Relaxed structures: P63/mmc Ho(0001) on P63/mmc Tb(0001)

1 cell of Ho(0001) on 1 of Tb(0001), with [1-210] along [11-20]; the film is strained by +1.1% and +1.1% in the plane and −0.9% along its normal. The learned potential PET-MAD placed the film on the substrate, for up to three pairs of terminations. DFT then relaxed up to 6 Å on each side of the interface, with the rest of the substrate held and the rest of the film rigid, and the same atoms of each slab alone.

The interface (Ho5Tb5), relaxed in r2SCAN+rVV10:
10
Lattice="3.6361 0 0 -1.8181 3.149 0 0 0 40.32" pbc="T T F"
Tb 1.818 1.037 7.425
Tb 0 2.096 10.16
Tb 1.818 1.05 13.018
Tb 0.004 2.095 15.854
Tb 1.829 1.039 18.679
Ho 0.011 2.087 21.475
Ho 1.828 1.04 24.226
Ho 0.012 2.088 26.985
Ho 1.834 1.038 29.834
Ho 0.024 2.082 32.566

The strained slab of P63/mmc Ho(0001) alone (Ho5), relaxed in r2SCAN+rVV10:
5
Lattice="3.6361 0 0 -1.8181 3.149 0 0 0 25.6" pbc="T T F"
Ho -0.02 2.105 7.367
Ho 1.816 1.046 10.051
Ho 0.012 2.09 12.812
Ho 1.833 1.039 15.661
Ho 0.023 2.084 18.393
